Relaxed structures: I41md NbP(001) on P4mm BaTiO3(110)

6 cells of NbP(001) on 3 of BaTiO3(110), with [010] along [1-11]; the film is strained by +3.9% and −1.7% in the plane and −0.9% along its normal. The learned potential PET-MAD placed the film on the substrate, for up to three pairs of terminations. DFT then relaxed up to 6 Å on each side of the interface, with the rest of the substrate held and the rest of the film rigid, and the same atoms of each slab alone.

The interface (21 Ba, 30 Nb, 63 O, 30 P and 21 Ti atoms), relaxed in r2SCAN+rVV10:
165
Lattice="4.0379 5.6231 0 -8.0758 5.6231 0 0 0 46.08" pbc="T T F"
O -6.103 7.019 6.53
O -2.065 7.019 6.53
O 1.973 7.019 6.53
Ba -4.04 5.618 7.552
Ba -0.002 5.618 7.552
Ba -4.04 11.241 7.552
O -4.111 2.929 7.713
O -0.074 2.929 7.713
O -4.111 8.552 7.713
Ti -1.979 2.592 7.794
Ti -6.017 8.215 7.794
Ti -1.979 8.215 7.794
O -6.12 4.353 9.037
O -2.082 4.353 9.037
O 1.956 4.353 9.037
O -2.053 1.456 9.201
O -6.091 7.079 9.201
O -2.053 7.079 9.201
Ti -5.972 5.542 10.507
Ti -1.935 5.542 10.507
Ti 2.103 5.542 10.507
O -4.129 5.612 10.505
O -0.091 5.612 10.505
O 3.947 5.612 10.505
Ba 0.016 2.79 10.55
Ba -4.022 8.413 10.55
Ba 0.016 8.413 10.55
O -2.063 4.217 11.933
O 1.974 4.217 11.933
O -6.101 7.029 11.933
O -2.063 7.029 11.933
O 1.974 7.029 11.933
O -2.063 9.841 11.933
Ti -1.951 2.812 13.339
O -0.085 2.812 13.339
Ba -8.063 5.623 13.339
Ba -4.025 5.623 13.339
Ba 0.013 5.623 13.339
Ti -5.989 8.435 13.339
O -4.123 8.435 13.339
Ti -1.951 8.435 13.339
O -0.085 8.435 13.339
O -2.063 4.217 14.744
O 1.974 4.217 14.744
O -6.101 7.029 14.744
O -2.063 7.029 14.744
O 1.974 7.029 14.744
O -2.063 9.841 14.744
Ba -4.025 2.812 16.15
Ba 0.013 2.812 16.15
Ti -5.989 5.623 16.15
O -4.123 5.623 16.15
Ti -1.951 5.623 16.15
O -0.085 5.623 16.15
Ti 2.087 5.623 16.15
O 3.953 5.623 16.15
Ba -4.025 8.435 16.15
O -2.063 4.217 17.556
O 1.974 4.217 17.556
O -6.101 7.029 17.556
O -2.063 7.029 17.556
O 1.974 7.029 17.556
O -2.063 9.841 17.556
Ti -1.951 2.812 18.962
O -0.085 2.812 18.962
Ba -8.063 5.623 18.962
Ba -4.025 5.623 18.962
Ba 0.013 5.623 18.962
Ti -5.989 8.435 18.962
O -4.123 8.435 18.962
Ti -1.951 8.435 18.962
O -0.085 8.435 18.962
O -2.048 6.984 20.344
O -2.072 4.132 20.405
O 1.997 4.174 20.44
O -6.089 6.996 20.407
O 2.01 6.971 20.38
O -2.076 9.805 20.457
Ti -6.06 5.671 21.711
Ti -1.997 5.685 21.748
Ti 2.022 5.657 21.709
Ba -0.032 2.83 21.761
O -4.131 5.591 21.797
O -0.003 5.59 21.76
O 3.999 5.585 21.807
Ba -4.01 8.429 21.849
Ba -0.036 8.457 21.828
O -2.039 6.941 23.035
O -2.033 1.443 23.162
O -6.165 7 23.226
O -1.986 4.135 23.399
O 1.986 4.11 23.404
O -2.027 9.664 23.541
Ba 0.012 5.685 24.443
Ba -4.055 5.635 24.496
Ba -4.055 11.131 24.487
Ti -2.064 2.742 24.689
Ti 1.915 2.712 24.676
O -3.945 2.894 25.108
O -4.139 8.433 25.089
Ti -2.068 8.52 25.056
O 0.056 3.068 25.338
O -1.972 6.706 25.568
O 2.15 6.66 25.652
O -5.945 6.742 25.882
Nb -4.768 8.027 27.192
Nb -3.913 3.381 27.272
Nb 0.752 4.24 27.336
Nb -1.226 1.575 27.411
Nb -6.611 5.381 27.396
Nb -1.936 6.205 27.452
P -2.294 8.588 28.127
P -1.609 3.883 28.228
P 3.141 4.798 28.16
P -4.255 5.713 28.207
P 0.418 6.65 28.233
P 1.08 2.025 28.348
Nb 0.074 0.566 30.134
Nb -2.603 2.456 30.11
Nb 2.114 3.421 30.112
Nb -5.315 4.33 30.076
Nb -0.579 5.27 30.127
Nb -3.27 7.156 30.077
P -2.95 4.807 31.038
P -5.629 6.675 31.046
P -0.932 7.619 31.035
P -3.611 9.481 31.041
P -0.254 2.931 31.061
P 1.772 5.751 31.054
Nb 1.092 1.989 32.964
Nb -1.599 3.864 32.964
Nb 3.111 4.801 32.964
Nb -4.291 5.738 32.964
Nb 0.419 6.675 32.964
Nb -2.272 8.55 32.964
P -1.262 1.52 33.883
P -3.953 3.395 33.883
P 0.757 4.332 33.883
P -6.645 5.269 33.883
P -1.935 6.206 33.883
P -4.626 8.081 33.883
Nb -0.249 2.926 35.748
Nb -2.941 4.801 35.748
Nb 1.77 5.738 35.748
Nb -5.633 6.675 35.748
Nb -0.922 7.612 35.748
Nb -3.614 9.486 35.748
P 0.088 0.584 36.71
P -2.604 2.458 36.71
P 2.107 3.395 36.71
P -5.296 4.333 36.71
P -0.585 5.27 36.71
P -3.277 7.144 36.71
Nb -1.257 1.519 38.658
Nb -3.949 3.393 38.658
Nb 0.762 4.33 38.658
Nb -6.641 5.268 38.658
Nb -1.93 6.205 38.658
Nb -4.622 8.079 38.658
P 1.097 1.987 39.512
P -1.595 3.861 39.512
P 3.115 4.799 39.512
P -4.287 5.736 39.512
P 0.424 6.673 39.512
P -2.268 8.547 39.512

The strained slab of I41md NbP(001) alone (30 Nb and 30 P atoms), relaxed in r2SCAN+rVV10:
60
Lattice="4.0379 5.6231 0 -8.0758 5.6231 0 0 0 25.6" pbc="T T F"
Nb -1.522 1.423 6.676
Nb -4.048 3.179 6.705
Nb 0.497 4.234 6.676
Nb -2.03 5.991 6.705
Nb -6.845 5.127 6.849
Nb -4.826 7.939 6.849
P 0.849 1.881 7.414
P 2.868 4.692 7.414
P -4.427 5.551 7.353
P -2.408 8.363 7.353
P -1.772 3.704 7.581
P 0.247 6.515 7.581
Nb -5.481 4.178 9.339
Nb -3.462 6.99 9.339
Nb -0.113 0.439 9.363
Nb -2.793 2.306 9.429
Nb 1.906 3.251 9.363
Nb -0.774 5.118 9.429
P -0.428 2.767 10.335
P -3.146 4.662 10.325
P 1.591 5.579 10.335
P -5.821 6.522 10.309
P -1.127 7.474 10.325
P -3.802 9.334 10.309
Nb 0.906 1.839 12.238
Nb -1.786 3.713 12.238
Nb 2.925 4.651 12.238
Nb -4.478 5.588 12.238
Nb 0.233 6.525 12.238
Nb -2.459 8.399 12.238
P -1.448 1.37 13.157
P -4.139 3.244 13.157
P 0.571 4.182 13.157
P -6.832 5.119 13.157
P -2.121 6.056 13.157
P -4.812 7.931 13.157
Nb -0.435 2.776 15.022
Nb -3.127 4.65 15.022
Nb 1.584 5.587 15.022
Nb -5.819 6.525 15.022
Nb -1.108 7.462 15.022
Nb -3.8 9.336 15.022
P -0.099 0.433 15.983
P -2.79 2.308 15.983
P 1.921 3.245 15.983
P -5.482 4.182 15.983
P -0.771 5.119 15.983
P -3.463 6.994 15.983
Nb -1.443 1.369 17.932
Nb -4.135 3.243 17.932
Nb 0.576 4.18 17.932
Nb -6.827 5.117 17.932
Nb -2.116 6.054 17.932
Nb -4.808 7.929 17.932
P 0.91 1.837 18.785
P -1.782 3.711 18.785
P 2.929 4.648 18.785
P -4.473 5.586 18.785
P 0.237 6.523 18.785
P -2.454 8.397 18.785
